Relaxed crystal structures

K2TeCl6 (P21/c), relaxed in r2SCAN+rVV10:
{"group": "P2_1/c", "cell": {"a": 7.002, "b": 7.323, "c": 12.103, "beta": 124.51}, "sites": [["K", "4e", 0.271, 0.0678, 0.7506], ["Te", "2a", 0, 0, 0], ["Cl", "4e", 0.1773, 0.0077, 0.2507], ["Cl", "4e", 0.2293, 0.7096, 0.0335], ["Cl", "4e", 0.3348, 0.1962, 0.0387]]}

Ba2TeCl2 (P-3m1), relaxed in r2SCAN+rVV10:
{"group": "P-3m1", "cell": {"a": 5.047, "c": 8.299}, "sites": [["Ba", "2d", "1/3", "2/3", 0.2409], ["Te", "1a", 0, 0, 0], ["Cl", "2d", "1/3", "2/3", 0.6252]]}

Ag2TeCl6 (P-31m), relaxed in r2SCAN+rVV10:
{"group": "P-31m", "cell": {"a": 6.511, "c": 6.049}, "sites": [["Ag", "2d", "1/3", "2/3", 0.5], ["Te", "1a", 0, 0, 0], ["Cl", "6k", 0.3247, 0, 0.2421]]}

Cs5TeCl4 (I4/m), relaxed in r2SCAN+rVV10:
{"group": "I4/m", "cell": {"a": 13.546, "c": 7.977}, "sites": [["Cs", "8h", 0.2242, 0.114, 0], ["Cs", "8h", 0.2908, 0.4003, 0], ["Cs", "4c", 0, 0.5, 0], ["Te", "4e", 0, 0, 0.1762], ["Cl", "16i", 0.4061, 0.1981, 0.2537]]}

Rb5TeCl3 (R3m), relaxed in r2SCAN+rVV10:
{"group": "R3m", "cell": {"a": 5.72, "c": 35.417}, "sites": [["Rb", "3a", 0, 0, 0], ["Rb", "3a", 0, 0, 0.1878], ["Rb", "3a", 0, 0, 0.3904], ["Rb", "3a", 0, 0, 0.597], ["Rb", "3a", 0, 0, 0.789], ["Te", "3a", 0, 0, 0.2867], ["Cl", "3a", 0, 0, 0.0971], ["Cl", "3a", 0, 0, 0.4984], ["Cl", "3a", 0, 0, 0.7017]]}

Na5TeCl3 (Cm), relaxed in r2SCAN+rVV10:
{"group": "Cm", "cell": {"a": 12.577, "b": 4.303, "c": 10.864, "beta": 123.95}, "sites": [["Na", "2a", 0, 0, 0.5], ["Na", "2a", 0.1641, 0, 0.2882], ["Na", "2a", 0.3693, 0, 0.1334], ["Na", "2a", 0.5631, 0, 0.94], ["Na", "2a", 0.8208, 0, 0.6594], ["Te", "2a", -0.0907, 0, -0.0309], ["Cl", "2a", 0.4208, 0, 0.6034], ["Cl", "2a", 0.5915, 0, 0.4145], ["Cl", "2a", 0.7771, 0, 0.2331]]}

Rb5TeCl3 (P4/nmm), relaxed in r2SCAN+rVV10:
{"group": "P4/nmm", "origin": 1, "cell": {"a": 5.624, "c": 20.66}, "sites": [["Rb", "2a", 0, 0, 0], ["Rb", "4f", 0, 0, 0.1854], ["Rb", "4f", 0, 0, 0.4079], ["Te", "2c", 0, 0.5, 0.2969], ["Cl", "2c", 0, 0.5, 0.0862], ["Cl", "2c", 0, 0.5, 0.899], ["Cl", "2c", 0, 0.5, 0.5113]]}

Rb5TeCl3 (P4/mmm), relaxed in r2SCAN+rVV10:
{"group": "P4/mmm", "cell": {"a": 5.578, "c": 20.929}, "sites": [["Rb", "2f", 0, 0.5, 0], ["Rb", "4i", 0, 0.5, 0.224], ["Rb", "4i", 0, 0.5, 0.4076], ["Te", "2g", 0, 0, 0.1128], ["Cl", "2g", 0, 0, 0.3197], ["Cl", "2h", 0.5, 0.5, 0.3103], ["Cl", "1b", 0, 0, 0.5], ["Cl", "1d", 0.5, 0.5, 0.5]]}

Rb5TeCl3 (Cmcm), relaxed in r2SCAN+rVV10:
{"group": "Cmcm", "cell": {"a": 4.969, "b": 14.233, "c": 19.723}, "sites": [["Cl", "4a", 0, 0, 0], ["Cl", "8f", 0, 0.2752, 0.0943], ["Te", "4c", 0, 0.5297, 0.25], ["Rb", "4c", 0, 0.2049, 0.25], ["Rb", "8f", 0, 0.3682, 0.5591], ["Rb", "8f", 0, 0.0882, 0.6455]]}

Rb5TeCl3 (R3m), relaxed in r2SCAN:
{"group": "R3m", "cell": {"a": 5.784, "c": 35.978}, "sites": [["Rb", "3a", 0, 0, 0], ["Rb", "3a", 0, 0, 0.1887], ["Rb", "3a", 0, 0, 0.3899], ["Rb", "3a", 0, 0, 0.5983], ["Rb", "3a", 0, 0, 0.7891], ["Te", "3a", 0, 0, 0.2871], ["Cl", "3a", 0, 0, 0.0982], ["Cl", "3a", 0, 0, 0.5004], ["Cl", "3a", 0, 0, 0.7027]]}

Cu5TeCl3 (R3m), relaxed in r2SCAN+rVV10:
{"group": "R3m", "cell": {"a": 7.862, "c": 9.84}, "sites": [["Te", "3a", 0, 0, 0], ["Cl", "9b", 0.1698, -0.1698, 0.2947], ["Cu", "3a", 0, 0, 0.2578], ["Cu", "3a", 0, 0, 0.7419], ["Cu", "9b", -0.1574, 0.1574, -0.1285]]}
